Relaxed structures from a DFT study of the reaction In* + WCl6(g) → [1 W in In's place, with 3 Cl adsorbed]* + InCl3(g) at a top In atom (originally bonded to 5 O) on bare bixbyite In2O3(111)

They can include metastable forms and reference structures, such as a clean host or a free molecule. Learned potentials proposed many of the starting structures, and made any amorphous part.

A slab (Cl3In47O72W), relaxed in r2SCAN+rVV10 with the first 40 atoms held:
123
Lattice="14.3236 0 0 -7.1618 12.4046 0 0 0 27.5" pbc="T T F"
O -0.072 6.263 6
O 1.769 9.211 6
O -1.705 9.331 6
O 3.417 6.011 6.369
O -3.668 6.436 6.37
O 0.243 12.359 6.369
O 10.505 0.03 6.508
O 8.788 2.981 6.468
O 1.933 3.287 6.508
O 5.347 3.3 6.468
O 7.343 6.12 6.468
O 9.039 9.083 6.508
In -0.003 8.268 6.784
In 6.966 1.944 6.857
In 9.152 5.06 6.857
In 5.36 5.396 6.857
In -1.804 5.543 6.966
In 3.259 8.071 6.965
In -1.463 11.191 6.966
In 10.611 2.016 7.104
In 3.6 2.203 7.105
In 1.517 5.307 7.093
In 7.267 8.181 7.105
In -3.327 8.433 7.094
In 1.802 11.065 7.093
In 0.326 2.225 7.333
In -5.4 11.005 7.333
In 5.066 11.575 7.333
O 1.904 0.682 7.372
O 12.775 1.308 7.37
O 6.798 10.41 7.373
O 5.116 0.781 7.595
O 11.085 4.04 7.595
O 5.277 7.579 7.595
O -0.346 4.232 7.854
O 3.665 9.989 7.854
O -3.326 10.585 7.854
O 1.596 7.308 8.069
O -1.633 7.364 8.07
O 0.03 10.133 8.069
O 8.808 5.186 8.935
O 7.164 2.216 8.986
O 5.444 5.005 8.974
O 10.51 1.835 9.238
O 7.455 8.191 9.241
O 3.574 2.385 9.26
O 1.896 4.872 9.313
O -3.926 8.293 9.307
O 1.967 11.66 9.36
O 0.319 1.971 9.494
O -5.604 11.185 9.488
O 5.301 11.673 9.476
In 5.382 1.171 9.728
In 10.561 4.026 9.766
In 5.559 7.143 9.792
In 2.065 0.871 9.895
In 12.564 1.335 9.89
In 7.205 4.172 9.91
In 6.877 10.217 9.9
In -0.025 4.133 9.96
In -3.609 10.308 9.958
In 3.583 10.367 9.984
In 3.732 4.327 10.087
In 1.698 6.937 10.116
In 8.973 6.989 10.147
In -2.061 7.436 10.118
In 0.296 10.427 10.118
In 8.715 1.159 10.193
O -0.328 6.247 10.431
O -1.613 9.553 10.447
O 1.92 9.018 10.453
O -1.933 3.374 10.595
O 5.185 9.051 10.614
O -3.253 12.358 10.565
O 10.83 5.899 10.741
O 3.763 6.428 10.744
O 6.859 0.052 10.776
O 8.86 3.289 10.957
O 7.002 6.014 11.005
O 5.611 3.026 11.156
O 12.692 0.935 11.947
O 1.885 1.109 12.007
O 7.189 10.517 11.955
O 0.352 4.066 12.057
O -3.857 10.103 12.072
O 3.476 10.717 12.108
O 3.414 4.068 12.178
O 9.104 7.533 12.175
O 9.007 0.88 12.306
O 1.481 7.001 12.443
O -1.867 7.582 12.419
O 0.311 10.122 12.45
In -0.359 6.033 12.596
In 2.126 9.11 12.617
In -1.828 9.638 12.618
In -3.796 12.182 12.804
In -1.538 2.97 12.871
In 3.439 6.151 12.918
In 5.369 9.587 12.884
In 0.137 12.21 12.95
In 9.103 2.987 13.043
W 5.329 3.255 12.958
In -3.604 6.285 12.961
In 7.427 6.386 13.041
In 1.768 2.932 13.112
In -0.002 0.007 13.207
In 10.986 0.158 13.176
In 8.698 9.443 13.161
O -1.981 4.998 13.387
O 3.827 8.152 13.374
O -1.834 11.636 13.371
O 6.92 2.584 13.485
O 5.494 5.023 13.45
O 8.982 5.038 13.469
O 4.165 2.095 13.64
O 6.898 8.278 13.644
O 10.93 2.257 13.653
O 0.069 2.019 13.941
O -5.414 11.427 13.945
O 5.417 11.423 13.984
Cl 2.208 4.874 14.814
Cl -3.89 8.18 14.795
Cl 1.748 11.73 14.865

A slab (Cl3In47O72W), relaxed in r2SCAN+rVV10 with the first 40 atoms held:
123
Lattice="14.3236 0 0 -7.1618 12.4046 0 0 0 27.5" pbc="T T F"
O -0.072 6.263 6
O 1.769 9.211 6
O -1.705 9.331 6
O 3.417 6.011 6.369
O -3.668 6.436 6.37
O 0.243 12.359 6.369
O 10.505 0.03 6.508
O 8.788 2.981 6.468
O 1.933 3.287 6.508
O 5.347 3.3 6.468
O 7.343 6.12 6.468
O 9.039 9.083 6.508
In -0.003 8.268 6.784
In 6.966 1.944 6.857
In 9.152 5.06 6.857
In 5.36 5.396 6.857
In -1.804 5.543 6.966
In 3.259 8.071 6.965
In -1.463 11.191 6.966
In 10.611 2.016 7.104
In 3.6 2.203 7.105
In 1.517 5.307 7.093
In 7.267 8.181 7.105
In -3.327 8.433 7.094
In 1.802 11.065 7.093
In 0.326 2.225 7.333
In -5.4 11.005 7.333
In 5.066 11.575 7.333
O 1.904 0.682 7.372
O 12.775 1.308 7.37
O 6.798 10.41 7.373
O 5.116 0.781 7.595
O 11.085 4.04 7.595
O 5.277 7.579 7.595
O -0.346 4.232 7.854
O 3.665 9.989 7.854
O -3.326 10.585 7.854
O 1.596 7.308 8.069
O -1.633 7.364 8.07
O 0.03 10.133 8.069
O 8.791 5.194 8.918
O 7.167 2.232 8.969
O 5.457 5.006 8.973
O 10.513 1.827 9.232
O 7.462 8.199 9.244
O 3.572 2.382 9.265
O 1.89 4.873 9.32
O -3.936 8.299 9.331
O 1.972 11.666 9.342
O 0.324 1.984 9.504
O -5.592 11.173 9.495
O 5.279 11.684 9.471
In 5.375 1.18 9.72
In 10.546 3.989 9.729
In 5.565 7.149 9.785
In 6.854 10.235 9.844
In 2.058 0.864 9.912
In 12.575 1.342 9.894
In 7.209 4.176 9.897
In -0.039 4.171 9.991
In -3.569 10.305 9.983
In 3.563 10.356 9.999
In 3.733 4.329 10.081
In 1.701 6.936 10.119
In -2.063 7.443 10.115
In 0.311 10.444 10.114
In 8.706 1.161 10.167
In 8.964 6.992 10.159
O -0.347 6.27 10.479
O 1.93 9.01 10.457
O -1.589 9.549 10.472
O -1.942 3.38 10.597
O 5.189 9.057 10.6
O -3.256 12.351 10.575
O 10.787 5.859 10.661
O 3.809 6.411 10.733
O 6.851 0.102 10.757
O 8.856 3.298 10.951
O 7.056 6.043 11.001
O 5.628 3.028 11.145
O 12.706 0.944 11.948
O 7.143 10.568 11.896
O 1.901 1.099 12.033
O 0.337 4.115 12.096
O -3.8 10.058 12.129
O 3.466 10.694 12.136
O 3.444 4.055 12.177
O 9.04 0.879 12.262
O 1.553 6.94 12.333
O -2.064 7.539 12.338
O 9.172 7.509 12.3
O 0.38 10.253 12.317
In -0.356 6.156 12.711
In 2.06 9.071 12.671
In -1.683 9.581 12.681
In 10.722 6.082 12.788
In -3.763 12.156 12.807
In -1.512 2.979 12.87
W 5.347 3.239 12.945
In 3.464 6.147 12.902
In 5.32 9.601 12.865
In 0.133 12.272 12.937
In 9.104 2.941 13.03
In 8.624 9.499 12.976
In 1.767 2.955 13.102
In 7.418 6.37 13.051
In -0.001 0.027 13.209
In 10.988 0.156 13.171
O -1.961 4.991 13.418
O 5.547 5.007 13.445
O 3.819 8.147 13.382
O -1.811 11.618 13.375
O 6.934 2.531 13.462
O 8.976 5.003 13.475
O 4.196 2.075 13.629
O 10.947 2.265 13.642
O 6.906 8.299 13.58
O -5.422 11.381 13.919
O 0.085 2.023 13.951
O 5.429 11.427 13.98
Cl -0.182 8.245 14.54
Cl 2.264 4.864 14.812
Cl 1.731 11.877 14.874

A slab (Cl3In47O72W), relaxed in r2SCAN+rVV10 with the first 40 atoms held:
123
Lattice="14.3236 0 0 -7.1618 12.4046 0 0 0 27.5" pbc="T T F"
O -0.072 6.263 6
O 1.769 9.211 6
O -1.705 9.331 6
O 3.417 6.011 6.369
O -3.668 6.436 6.37
O 0.243 12.359 6.369
O 10.505 0.03 6.508
O 8.788 2.981 6.468
O 1.933 3.287 6.508
O 5.347 3.3 6.468
O 7.343 6.12 6.468
O 9.039 9.083 6.508
In -0.003 8.268 6.784
In 6.966 1.944 6.857
In 9.152 5.06 6.857
In 5.36 5.396 6.857
In -1.804 5.543 6.966
In 3.259 8.071 6.965
In -1.463 11.191 6.966
In 10.611 2.016 7.104
In 3.6 2.203 7.105
In 1.517 5.307 7.093
In 7.267 8.181 7.105
In -3.327 8.433 7.094
In 1.802 11.065 7.093
In 0.326 2.225 7.333
In -5.4 11.005 7.333
In 5.066 11.575 7.333
O 1.904 0.682 7.372
O 12.775 1.308 7.37
O 6.798 10.41 7.373
O 5.116 0.781 7.595
O 11.085 4.04 7.595
O 5.277 7.579 7.595
O -0.346 4.232 7.854
O 3.665 9.989 7.854
O -3.326 10.585 7.854
O 1.596 7.308 8.069
O -1.633 7.364 8.07
O 0.03 10.133 8.069
O 8.791 5.193 8.918
O 7.167 2.231 8.969
O 5.458 5.006 8.972
O 10.513 1.827 9.232
O 7.461 8.199 9.244
O 3.572 2.382 9.264
O 1.89 4.873 9.32
O -3.936 8.299 9.331
O 1.971 11.666 9.342
O 0.325 1.983 9.504
O -5.592 11.173 9.496
O 5.279 11.685 9.471
In 5.375 1.18 9.721
In 10.546 3.988 9.729
In 5.565 7.149 9.784
In 6.853 10.235 9.844
In 2.059 0.865 9.912
In 12.575 1.342 9.894
In 7.208 4.176 9.898
In -0.039 4.172 9.992
In -3.57 10.305 9.982
In 3.563 10.357 9.999
In 3.734 4.33 10.08
In 1.701 6.936 10.119
In -2.063 7.443 10.115
In 0.31 10.444 10.113
In 8.706 1.162 10.168
In 8.964 6.992 10.158
O -0.347 6.27 10.48
O 1.93 9.01 10.457
O -1.589 9.549 10.472
O -1.942 3.38 10.597
O 5.188 9.058 10.6
O -3.255 12.35 10.574
O 10.786 5.858 10.661
O 3.809 6.412 10.732
O 6.851 0.101 10.757
O 8.857 3.298 10.952
O 7.056 6.044 11.001
O 5.628 3.028 11.146
O 12.704 0.944 11.949
O 7.141 10.57 11.896
O 1.906 1.104 12.033
O 0.337 4.116 12.097
O -3.801 10.059 12.128
O 3.465 10.695 12.135
O 3.446 4.056 12.178
O 9.038 0.88 12.264
O 1.554 6.941 12.332
O -2.066 7.54 12.337
O 9.171 7.51 12.298
O 0.378 10.251 12.319
In -0.355 6.157 12.713
In 2.061 9.071 12.67
In -1.685 9.58 12.68
In 10.721 6.082 12.787
In -3.764 12.156 12.806
In -1.513 2.98 12.871
W 5.346 3.244 12.946
In 3.464 6.148 12.902
In 5.318 9.603 12.864
In 0.132 12.271 12.937
In 9.103 2.943 13.031
In 8.623 9.5 12.974
In 1.766 2.956 13.103
In 7.417 6.372 13.052
In -0.005 0.027 13.212
In 10.985 0.156 13.172
O -1.961 4.992 13.417
O 5.546 5.014 13.446
O 3.818 8.149 13.383
O -1.812 11.618 13.375
O 6.936 2.541 13.463
O 8.976 5.006 13.475
O 4.198 2.082 13.636
O 10.945 2.266 13.644
O 6.905 8.301 13.578
O -5.424 11.382 13.918
O 0.084 2.022 13.951
O 5.426 11.427 13.982
Cl -0.184 8.237 14.54
Cl 2.263 4.863 14.813
Cl 1.731 11.873 14.874
